Relaxed structures from a DFT study of these cases:
- an O vacancy with added S near the interface of amorphous HfO2 on amorphous In3GaZn2O8
- an O vacancy near the interface of amorphous HfO2 on amorphous In3GaZn2O8

They can include metastable forms and reference structures, such as a clean host or a free molecule. Learned potentials proposed many of the starting structures, and made any amorphous part.

A periodic cell (Ga10Hf40In30O159SZn20, charge +3, net moment 1 μB), relaxed in r2SCAN:
260
Lattice="11 0 0 0 11 0 0 0 26.6804" pbc="T T T"
O 7.888 0.941 0.048
O 4.363 5.716 0.346
In 1.719 9.255 0.281
O 5.083 10.994 0.529
Ga 0.85 4.088 0.744
O 3.459 8.241 0.734
O 10.509 5.394 0.921
In 9.639 1.835 0.961
Zn 5.038 1.88 1.049
O 0.38 7.796 1.153
O 6.996 5.319 1.452
Zn 6.923 7.409 1.467
O 7.44 9.601 1.504
O 8.855 7.337 1.651
In 9.667 9.371 1.809
O 0.577 2.622 1.919
O 0.727 10.202 1.944
In 1.865 0.952 2.04
O 1.939 5.038 2.006
In 4.822 9.483 1.956
Zn 7.208 0.428 2.139
In 3.66 6.481 2.117
In 8.883 5.236 2.341
O 3.562 2.164 2.383
Zn 5.922 4.104 2.443
Ga 0.734 6.452 2.414
O 9.218 0.377 2.466
O 6.384 2.247 2.526
O 9.118 3.169 2.762
O 5.379 7.599 2.771
O 3.144 10.41 2.975
Zn 3.021 3.779 3.3
O 2.126 7.314 3.311
O 4.599 4.992 3.482
O 5.827 10.701 3.47
O 10.521 5.87 3.672
Zn 4.319 0.891 3.761
In 1.58 9.224 3.761
In 10.989 3.403 3.95
O 10.3 9.069 3.914
Zn 7.733 2.369 3.956
O 0.696 1.276 4.222
O 7.901 5.581 4.247
In 9.966 0.111 4.508
In 5.786 6.535 4.644
In 9.257 7.35 4.66
O 1.865 3.847 4.833
O 8.024 0.656 4.937
O 7.29 8.038 4.874
In 6.651 9.903 5.249
O 3.536 1.38 5.403
O 9.828 3.658 5.638
O 7.089 3.039 5.693
O 3.898 6.863 5.73
Ga 8.126 4.597 5.839
O 1.895 9.154 5.821
In 1.572 1.316 6.167
In 2.646 5.231 6.182
O 6.303 5.414 6.34
O 4.755 9.695 6.291
O 10.744 0.047 6.495
O 9.912 7.91 6.547
Ga 3.424 8.412 6.586
Ga 4.257 0.408 6.794
Zn 5.516 3.538 6.804
Zn 0.324 9.159 6.947
In 7.638 1.333 6.968
O 7.465 10.265 7.137
O 5.563 1.551 7.366
O 1.05 5.541 7.43
O 3.846 4.155 7.462
O 8.797 5.289 7.46
In 10.609 3.995 7.639
O 2.742 0.371 7.81
O 0.882 2.302 7.91
Ga 9.139 7.05 7.929
O 9.119 2.279 8.023
Zn 6.438 6.018 8.126
O 3.014 8.065 8.405
In 10.387 0.551 8.524
O 6.348 4.008 8.736
O 7.534 7.54 8.733
O 0.58 9.716 8.851
Zn 1.42 6.663 8.964
In 7.035 9.662 9.048
O 10.406 6.988 9.274
Zn 5.411 1.268 9.372
Zn 2.133 2.034 9.365
In 2.686 9.943 9.409
O 7.279 0.961 9.528
In 4.365 4.428 9.517
In 8.082 3.34 9.572
O 4.915 10.34 9.596
O 5.341 6.372 9.743
O 9.12 9.942 9.662
O 10.069 4.226 9.781
O 4.027 2.432 9.889
O 2.7 5.601 10.163
Ga 10.559 8.741 10.225
O 10.428 1.175 10.479
In 3.737 7.369 10.6
O 2.34 0.496 10.726
O 1.349 7.855 10.713
Ga 9.791 5.874 10.792
In 6.986 7.06 11.02
In 8.514 0.434 11.144
O 7.961 5.213 11.103
O 6.667 9.125 11.149
O 1.646 2.968 11.164
O 9.135 7.605 11.317
O 8.411 2.558 11.524
In 10.582 3.013 11.58
O 3.511 9.133 11.616
Ga 5.134 10.119 11.572
Zn 0.749 0.328 11.738
In 3.592 1.945 11.922
In 2.042 4.815 12.038
O 10.851 9.622 12.021
O 4.054 4.084 12.128
O 5.486 0.909 12.211
O 10.901 5.237 12.163
Zn 7.586 3.897 12.529
O 5.243 6.846 12.453
In 1.41 8.308 12.759
O 10.879 1.447 13.099
In 9.158 8.722 13.074
O 8.222 10.712 13.07
Ga 4.885 5.231 13.267
O 2.236 6.439 13.496
O 2.712 1.001 13.589
O 5.238 9.885 13.653
O 6.371 4.294 13.813
O 10.714 7.518 13.907
Zn 5.819 8.043 13.939
O 1.317 3.857 13.95
O 7.679 7.673 14.02
Hf 6.361 0.477 14.218
S 9.422 3.743 14.216
Zn 9.714 0.564 14.443
Hf 0.235 5.642 14.41
Zn 3.439 10.323 14.368
Hf 1.276 1.946 14.606
O 2.212 8.811 14.691
O 5.221 2.007 15.073
O 4.341 5.402 15.052
O 10.161 2.7 15.32
O 0.403 0.109 15.44
O 8.068 0.593 15.383
Hf 3.103 7.04 15.437
Zn 8.31 6.833 15.571
O 4.868 8.054 15.657
Hf 5.791 3.954 15.785
O 1.535 5.857 16.019
O 9.955 5.898 16.113
O 2.375 2.385 16.242
O 5.835 10.82 16.156
O 3.077 10.773 16.283
O 7.132 5.392 16.429
O 7.373 2.846 16.525
Hf 9.06 4.007 16.735
Hf 1.323 9.805 16.678
Hf 4.313 1.268 16.848
O 7.607 7.981 17.052
Hf 5.772 9.006 17.199
Hf 7.763 0.963 17.331
O 4.586 3.462 17.315
O 2.463 7.909 17.315
O 10.753 8.311 17.372
O 0.075 4.129 17.625
O 9.454 10.743 17.687
Hf 0.662 6.493 17.775
Hf 1.991 3.372 17.914
O 9.265 2.187 18.184
O 5.898 1.304 18.315
O 8.601 4.785 18.445
Hf 7.008 6.141 18.389
O 5.274 7.432 18.413
Hf 9.008 8.862 18.366
O 4.462 9.944 18.522
O 7.195 10.069 18.513
O 1.274 10.708 18.468
O 3.342 1.928 18.674
O 2.167 5.22 18.767
O 0.89 2.172 19.139
Hf 10.483 0.601 19.244
O 5.93 4.865 19.314
Hf 5.214 3.038 19.445
Hf 3.575 8.194 19.4
Hf 10.104 3.706 19.544
O 8.31 7.255 19.531
O 10.676 5.891 19.565
O 1.454 7.73 19.727
O 10.012 9.523 19.998
Hf 2.501 0.702 20.096
Hf 5.884 10.732 20.051
O 6.82 2.48 20.484
O 4.505 1.067 20.732
O 9.824 1.953 20.719
Hf 1.529 5.802 20.703
O 3.606 6.627 20.691
O 2.696 9.723 20.733
O 8.789 4.494 20.874
O 5.066 9.065 20.906
O 0.634 0.202 21.01
O 4.282 3.712 21.148
O 0.534 3.991 21.079
Hf 9.274 6.385 21.197
Hf 0.686 9.099 21.22
O 7.326 10.691 21.388
O 2.295 1.927 21.735
O 0.092 7.005 21.914
Hf 7.46 3.481 22.013
Hf 0.322 2.125 22.124
O 8.008 7.657 22.123
Hf 4.401 5.511 22.236
O 6.418 5.222 22.383
O 2.265 5.661 22.581
Hf 3.902 9.136 22.609
Hf 4.141 2.159 22.666
Hf 8.185 9.572 22.693
O 1.955 8.578 22.834
O 10.2 9.438 22.807
O 4.191 0.035 23.123
O 8.859 5.437 23.162
O 6.181 2.361 23.277
O 8.87 2.629 23.311
O 4.815 7.378 23.29
O 4.036 4.062 23.629
O 0.605 0.672 23.75
O 0.442 3.245 23.833
Hf 7.247 6.613 23.828
Hf 1.349 6.887 23.871
O 7.251 8.675 24.291
O 8.599 10.946 24.305
O 3.22 1.842 24.571
Hf 9.736 4.191 24.554
Hf 7.49 1.734 24.728
Hf 10.497 10.255 24.72
O 6.128 0.195 24.94
O 10.921 5.913 24.927
O 3.749 9.194 24.87
O 5.746 5.784 25.003
O 2.802 6.312 25.089
Hf 4.122 0.116 25.269
Hf 1.19 1.889 25.301
O 0.58 8.509 25.258
O 8.081 3.505 25.565
Hf 3.89 4.297 25.604
O 8.356 6.311 25.563
Hf 4.482 7.375 25.609
Hf 7.274 9.879 26.072
O 10.843 0.564 26.233
O 10.622 3.122 26.21
O 9.284 9.148 26.24
O 5.347 3.117 26.311
O 2.192 3.508 26.297
Zn 6.797 4.734 26.312
Hf 10.021 7.106 26.365
O 2.389 0.308 26.524
O 6.04 8.291 26.6

A periodic cell (Ga10Hf40In30O159SZn20, charge +4), relaxed in r2SCAN:
260
Lattice="11 0 0 0 11 0 0 0 26.6804" pbc="T T T"
O 7.894 0.935 0.04
In 1.732 9.252 0.298
O 4.375 5.712 0.368
O 5.088 10.995 0.541
Ga 0.849 4.087 0.758
O 3.468 8.234 0.753
O 10.518 5.395 0.93
In 9.634 1.836 0.959
Zn 5.015 1.878 1.056
O 0.388 7.793 1.165
O 6.991 5.308 1.438
Zn 6.919 7.4 1.471
O 7.45 9.6 1.503
O 8.855 7.328 1.623
In 9.657 9.376 1.81
O 0.554 2.629 1.92
O 0.723 10.207 1.948
O 1.931 5.023 2.048
In 4.829 9.48 1.968
Zn 7.203 0.429 2.118
In 1.852 0.965 2.055
In 3.654 6.475 2.133
In 8.873 5.248 2.333
O 3.543 2.184 2.381
Zn 5.901 4.109 2.434
Ga 0.732 6.451 2.429
O 9.216 0.39 2.468
O 6.359 2.243 2.531
O 9.097 3.184 2.752
O 5.385 7.594 2.78
O 3.151 10.423 2.974
O 2.122 7.315 3.329
Zn 3.014 3.771 3.357
O 4.588 4.989 3.5
O 5.842 10.698 3.472
Zn 4.349 0.909 3.729
O 10.513 5.868 3.683
In 1.574 9.235 3.74
Zn 7.719 2.378 3.94
In 10.961 3.44 3.934
O 10.284 9.081 3.91
O 0.705 1.307 4.185
O 7.885 5.623 4.229
In 9.977 0.14 4.491
In 5.781 6.556 4.646
In 9.251 7.368 4.673
O 8.03 0.678 4.942
O 1.839 3.81 4.902
O 7.285 8.056 4.938
In 6.672 9.935 5.271
O 3.583 1.485 5.354
O 9.786 3.664 5.625
O 7.059 3.075 5.661
O 3.888 6.887 5.726
Ga 8.096 4.634 5.815
O 1.888 9.195 5.791
In 1.595 1.507 6.1
In 2.626 5.266 6.207
O 6.281 5.435 6.341
O 4.747 9.769 6.256
O 10.76 0.14 6.466
O 9.895 7.998 6.546
Ga 3.431 8.47 6.512
Ga 4.268 0.492 6.739
Zn 5.494 3.577 6.792
In 7.644 1.407 6.939
Zn 0.313 9.246 6.898
O 7.438 10.349 7.186
O 5.572 1.602 7.38
O 8.789 5.386 7.399
O 0.979 5.612 7.383
O 3.825 4.177 7.473
In 10.544 4.049 7.624
O 2.736 0.506 7.736
O 0.865 2.392 7.886
Ga 9.103 7.136 7.911
O 9.087 2.344 8.042
Zn 6.454 6.042 8.127
O 3.012 8.179 8.334
In 10.392 0.64 8.479
O 6.361 4.066 8.742
O 7.504 7.596 8.738
O 0.551 9.787 8.808
Zn 1.285 6.654 8.956
In 7.034 9.716 9.087
Zn 2.159 2.111 9.305
O 10.319 7.075 9.31
In 2.649 10.069 9.271
Zn 5.415 1.3 9.37
In 4.393 4.456 9.53
O 7.285 1.123 9.644
O 4.881 10.381 9.587
In 8.039 3.335 9.662
O 5.319 6.428 9.747
O 9.098 10.004 9.689
O 10.017 4.293 9.762
O 4.03 2.458 9.874
O 2.677 5.64 10.029
Ga 10.562 8.831 10.209
In 3.649 7.487 10.325
O 10.453 1.235 10.437
O 1.359 7.889 10.634
O 2.355 0.516 10.687
Ga 9.722 5.928 10.797
In 6.956 7.113 11.009
O 1.677 3.017 11.101
O 7.913 5.236 11.112
In 8.572 0.518 11.182
O 6.607 9.176 11.161
O 9.066 7.625 11.431
In 10.633 3.068 11.519
Ga 5.072 10.171 11.555
O 8.511 2.657 11.684
O 3.54 9.051 11.664
Zn 0.79 0.406 11.75
In 3.578 1.979 11.914
In 2.094 4.883 11.91
O 4.076 4.146 12.012
O 10.897 9.674 11.957
O 10.946 5.273 12.077
O 5.45 0.934 12.212
O 5.494 6.753 12.592
Zn 7.656 3.999 12.657
In 1.549 8.433 12.685
O 10.853 1.517 13.04
In 9.231 8.826 13.139
O 8.245 10.811 13.073
Ga 4.904 5.164 13.273
O 2.286 6.485 13.402
O 2.576 1.045 13.514
O 5.103 9.982 13.688
O 6.221 3.979 13.818
Zn 5.683 8.187 13.824
O 1.294 3.941 13.871
O 10.857 7.709 13.891
S 8.757 5.564 14.1
Hf 6.339 0.469 14.245
Hf 0.381 5.793 14.184
O 7.573 8.344 14.265
Zn 3.31 10.471 14.364
Zn 9.694 0.728 14.469
Hf 1.159 2.081 14.628
O 2.312 8.79 14.69
O 4.228 5.315 15.011
O 5.121 1.888 15.146
O 8.047 0.549 15.406
O 10.28 2.495 15.369
O 9.739 5.261 15.417
O 0.417 10.999 15.358
Zn 7.43 6.92 15.456
Hf 3.142 7.054 15.45
O 4.968 7.955 15.677
Hf 5.661 3.878 15.826
O 1.387 6.054 15.975
O 2.359 2.322 16.236
O 5.881 10.776 16.232
O 3.073 10.696 16.322
O 7.35 2.828 16.474
O 6.688 5.5 16.462
Hf 9.222 3.586 16.648
Hf 1.279 9.81 16.648
Hf 4.288 1.155 16.922
O 7.609 7.913 17.12
Hf 7.705 0.842 17.336
Hf 5.778 8.96 17.266
O 4.485 3.405 17.378
O 2.587 7.849 17.376
O 10.782 8.219 17.379
O 0.147 4.109 17.58
O 9.439 10.696 17.705
Hf 2.044 3.313 17.921
Hf 0.903 6.574 17.92
O 8.727 4.849 18.134
O 9.252 2.133 18.182
O 5.902 1.277 18.358
Hf 7.08 6.046 18.424
Hf 9.046 8.791 18.375
O 5.32 7.419 18.515
O 1.231 10.704 18.46
O 4.481 9.949 18.556
O 7.202 10.02 18.552
O 3.322 1.834 18.709
O 2.242 5.153 18.824
O 0.875 2.177 19.156
Hf 10.473 0.58 19.259
O 5.996 4.765 19.333
Hf 5.196 2.989 19.497
Hf 10.144 3.745 19.494
Hf 3.656 8.183 19.475
O 10.738 5.883 19.573
O 8.354 7.222 19.561
O 1.521 7.688 19.738
O 10.044 9.47 20.001
Hf 5.906 10.749 20.098
Hf 2.476 0.682 20.157
O 6.799 2.396 20.527
O 9.806 1.99 20.7
O 8.682 4.528 20.671
O 4.489 1.053 20.775
Hf 1.569 5.752 20.77
O 3.631 6.607 20.757
O 2.686 9.715 20.771
O 0.596 0.191 21.035
O 5.075 9.076 20.951
O 0.478 4.003 21.112
O 4.261 3.704 21.174
Hf 9.312 6.349 21.197
Hf 0.691 9.078 21.254
O 7.362 10.662 21.411
O 2.269 1.927 21.771
O 0.138 6.986 21.922
Hf 7.527 3.453 21.989
Hf 0.275 2.117 22.147
O 8.055 7.611 22.143
Hf 4.433 5.492 22.29
O 6.441 5.177 22.396
O 2.282 5.617 22.636
Hf 4.14 2.153 22.695
Hf 3.906 9.129 22.657
Hf 8.205 9.528 22.711
O 10.223 9.408 22.824
O 1.967 8.566 22.867
O 8.884 5.336 23.077
O 4.186 0.032 23.151
O 6.21 2.354 23.262
O 8.925 2.585 23.288
O 4.826 7.366 23.318
O 4.062 4.041 23.667
O 0.595 0.665 23.761
O 0.458 3.243 23.847
Hf 7.276 6.566 23.826
Hf 1.371 6.874 23.902
O 7.264 8.631 24.302
O 8.61 10.909 24.31
O 3.221 1.835 24.598
Hf 9.748 4.188 24.566
Hf 7.509 1.702 24.702
Hf 10.511 10.24 24.738
O 6.135 0.177 24.941
O 10.94 5.898 24.932
O 3.76 9.184 24.892
O 5.768 5.778 25.017
O 2.817 6.298 25.122
Hf 4.127 0.111 25.293
Hf 1.19 1.883 25.309
O 0.591 8.492 25.28
O 8.072 3.481 25.524
O 8.418 6.238 25.507
Hf 3.877 4.296 25.635
Hf 4.505 7.364 25.626
Hf 7.284 9.864 26.075
O 10.844 0.555 26.243
O 10.615 3.119 26.214
O 9.291 9.129 26.241
O 5.337 3.124 26.339
O 2.185 3.499 26.319
Zn 6.788 4.679 26.312
Hf 10.039 7.1 26.372
O 2.39 0.298 26.536
O 6.047 8.286 26.61

A periodic cell (Ga10Hf40In30O159SZn20, charge +4), relaxed in r2SCAN:
260
Lattice="11 0 0 0 11 0 0 0 26.6804" pbc="T T T"
O 7.901 0.927 0.039
In 1.74 9.242 0.299
O 4.386 5.705 0.367
O 5.101 10.983 0.54
Ga 0.853 4.075 0.758
O 3.476 8.226 0.753
O 10.522 5.383 0.925
In 9.642 1.822 0.961
Zn 5.029 1.865 1.061
O 0.4 7.778 1.161
O 7.004 5.299 1.44
Zn 6.93 7.391 1.477
O 7.459 9.591 1.51
O 8.865 7.319 1.621
In 9.67 9.363 1.811
O 0.571 2.612 1.922
O 1.943 5.018 2.033
In 4.837 9.469 1.966
O 0.735 10.188 1.954
Zn 7.213 0.416 2.129
In 1.864 0.946 2.053
In 3.665 6.468 2.131
In 8.887 5.234 2.335
O 3.558 2.16 2.39
Zn 5.917 4.098 2.439
Ga 0.744 6.44 2.429
O 9.229 0.374 2.469
O 6.38 2.234 2.526
O 9.116 3.17 2.754
O 5.395 7.584 2.783
O 3.157 10.402 2.979
Zn 3.024 3.762 3.333
O 2.134 7.299 3.333
O 4.6 4.978 3.497
O 5.842 10.687 3.479
O 10.523 5.859 3.679
Zn 4.34 0.885 3.75
In 1.589 9.216 3.76
Zn 7.738 2.362 3.936
In 10.98 3.411 3.94
O 10.3 9.062 3.912
O 0.708 1.281 4.202
O 7.9 5.603 4.231
In 9.984 0.111 4.501
In 5.79 6.541 4.649
In 9.262 7.351 4.672
O 8.038 0.656 4.931
O 1.855 3.809 4.873
O 7.296 8.038 4.93
In 6.669 9.912 5.27
O 3.57 1.423 5.383
O 9.812 3.658 5.631
O 7.083 3.053 5.658
O 3.904 6.868 5.742
Ga 8.12 4.614 5.816
O 1.905 9.163 5.816
In 1.591 1.42 6.13
In 2.638 5.244 6.185
O 6.298 5.408 6.333
O 4.764 9.723 6.295
O 10.764 0.091 6.485
O 9.915 7.961 6.546
Ga 3.438 8.433 6.564
Ga 4.269 0.444 6.775
Zn 5.511 3.548 6.773
In 7.659 1.378 6.929
Zn 0.332 9.204 6.929
O 7.466 10.321 7.169
O 5.584 1.573 7.365
O 3.839 4.143 7.441
O 8.795 5.349 7.417
O 1.018 5.584 7.399
In 10.581 4.028 7.629
O 2.741 0.439 7.777
O 0.876 2.352 7.89
Ga 9.123 7.104 7.914
O 9.117 2.304 8.022
Zn 6.483 6.014 8.117
O 3.015 8.118 8.391
In 10.395 0.587 8.508
O 6.371 4.018 8.717
O 7.522 7.583 8.728
O 0.565 9.739 8.845
Zn 1.357 6.686 8.94
In 7.039 9.707 9.069
Zn 2.161 2.068 9.309
O 10.356 7.029 9.292
In 2.671 10.009 9.347
Zn 5.43 1.311 9.364
In 4.399 4.437 9.485
O 7.3 1.086 9.623
In 8.068 3.299 9.611
O 4.911 10.391 9.579
O 5.341 6.394 9.712
O 9.103 9.979 9.693
O 10.043 4.255 9.768
O 4.032 2.452 9.88
O 2.706 5.617 10.053
Ga 10.55 8.779 10.234
O 10.433 1.205 10.463
In 3.711 7.418 10.457
O 2.337 0.52 10.691
O 1.333 7.824 10.692
Ga 9.743 5.9 10.785
O 7.914 5.247 11.022
In 6.968 7.112 10.989
O 1.655 2.994 11.099
In 8.551 0.482 11.197
O 6.614 9.162 11.151
O 9.099 7.618 11.383
In 10.609 3.039 11.542
Ga 5.09 10.178 11.546
O 3.499 9.124 11.588
O 8.474 2.636 11.657
Zn 0.78 0.39 11.77
In 3.571 1.962 11.916
In 2.079 4.843 11.898
O 10.883 9.663 11.988
O 4.072 4.101 12.067
O 10.87 5.212 12.149
O 5.468 0.944 12.212
Zn 7.568 4.023 12.492
O 5.286 6.817 12.454
In 1.506 8.408 12.706
O 10.837 1.508 13.066
In 9.206 8.776 13.129
O 8.216 10.751 13.089
Ga 4.842 5.224 13.267
O 2.317 6.468 13.393
O 2.583 1.002 13.511
O 5.119 9.962 13.658
O 6.326 4.247 13.835
Zn 5.674 8.152 13.799
O 1.348 3.896 13.864
O 10.794 7.597 13.853
O 7.564 8.054 14.12
Hf 6.338 0.471 14.232
Hf 0.461 5.745 14.197
Zn 3.329 10.429 14.356
Zn 9.71 0.707 14.51
S 8.549 5.026 14.543
Hf 1.186 2.043 14.636
O 2.291 8.771 14.682
O 4.218 5.324 15.016
O 5.151 1.939 15.108
O 8.036 0.611 15.399
O 10.34 2.479 15.424
O 0.424 10.972 15.36
O 9.911 5.349 15.483
Zn 7.445 6.835 15.503
Hf 3.164 7.067 15.472
O 4.971 7.988 15.667
Hf 5.672 3.899 15.851
O 1.444 6.031 15.992
O 2.383 2.328 16.241
O 5.868 10.791 16.208
O 3.081 10.702 16.306
O 7.316 2.854 16.562
Hf 9.237 3.625 16.618
O 6.507 5.584 16.583
Hf 1.292 9.804 16.669
Hf 4.287 1.175 16.902
O 7.624 7.946 17.089
Hf 7.704 0.889 17.343
Hf 5.787 8.977 17.266
O 4.493 3.425 17.382
O 2.59 7.871 17.379
O 10.795 8.227 17.376
O 0.158 4.136 17.607
O 9.439 10.719 17.697
Hf 2.043 3.326 17.926
Hf 0.897 6.567 17.922
O 8.707 4.891 18.092
O 9.253 2.16 18.185
O 5.885 1.276 18.353
Hf 9.049 8.809 18.361
Hf 7.058 6.06 18.491
O 5.332 7.45 18.534
O 7.202 10.038 18.547
O 1.237 10.717 18.462
O 4.48 9.959 18.555
O 3.325 1.84 18.699
O 2.25 5.162 18.834
O 0.881 2.186 19.162
Hf 10.47 0.597 19.256
O 5.984 4.777 19.403
Hf 5.196 2.988 19.504
Hf 10.13 3.759 19.485
Hf 3.654 8.2 19.48
O 10.732 5.894 19.571
O 8.363 7.26 19.571
O 1.518 7.692 19.736
O 10.053 9.491 19.988
Hf 5.907 10.758 20.096
Hf 2.475 0.695 20.155
O 6.803 2.381 20.52
O 8.655 4.551 20.643
O 9.797 2.005 20.699
O 4.486 1.061 20.774
Hf 1.568 5.761 20.773
O 3.631 6.621 20.763
O 2.681 9.726 20.769
O 0.593 0.204 21.034
O 5.071 9.087 20.952
O 0.463 4.016 21.111
O 4.253 3.698 21.178
Hf 9.317 6.357 21.198
Hf 0.688 9.089 21.25
O 7.359 10.657 21.415
O 2.267 1.935 21.774
O 0.141 6.992 21.922
Hf 7.535 3.447 21.98
Hf 0.272 2.126 22.145
O 8.054 7.608 22.149
Hf 4.438 5.488 22.283
O 6.445 5.167 22.405
O 2.286 5.615 22.636
Hf 4.14 2.153 22.698
Hf 3.908 9.127 22.66
Hf 8.2 9.526 22.717
O 10.22 9.409 22.819
O 1.968 8.569 22.864
O 8.893 5.326 23.066
O 4.187 0.031 23.152
O 6.216 2.352 23.254
O 8.929 2.583 23.284
O 4.829 7.361 23.318
O 4.068 4.042 23.669
O 0.593 0.665 23.759
O 0.46 3.243 23.85
Hf 7.282 6.556 23.827
Hf 1.38 6.874 23.902
O 7.265 8.623 24.309
O 8.614 10.905 24.312
O 3.224 1.833 24.6
Hf 9.749 4.189 24.569
Hf 7.512 1.699 24.698
Hf 10.515 10.235 24.736
O 6.14 0.174 24.939
O 10.95 5.894 24.929
O 3.768 9.18 24.893
O 5.778 5.776 25.021
O 2.824 6.297 25.125
Hf 4.133 0.108 25.293
Hf 1.192 1.878 25.306
O 0.596 8.488 25.279
O 8.072 3.475 25.521
O 8.434 6.219 25.5
Hf 3.88 4.291 25.636
Hf 4.515 7.359 25.625
Hf 7.287 9.861 26.08
O 10.854 0.543 26.244
O 10.617 3.108 26.215
O 9.295 9.121 26.241
O 5.338 3.116 26.343
O 2.188 3.493 26.316
Zn 6.788 4.669 26.317
Hf 10.047 7.093 26.371
O 2.399 0.29 26.541
O 6.053 8.281 26.62
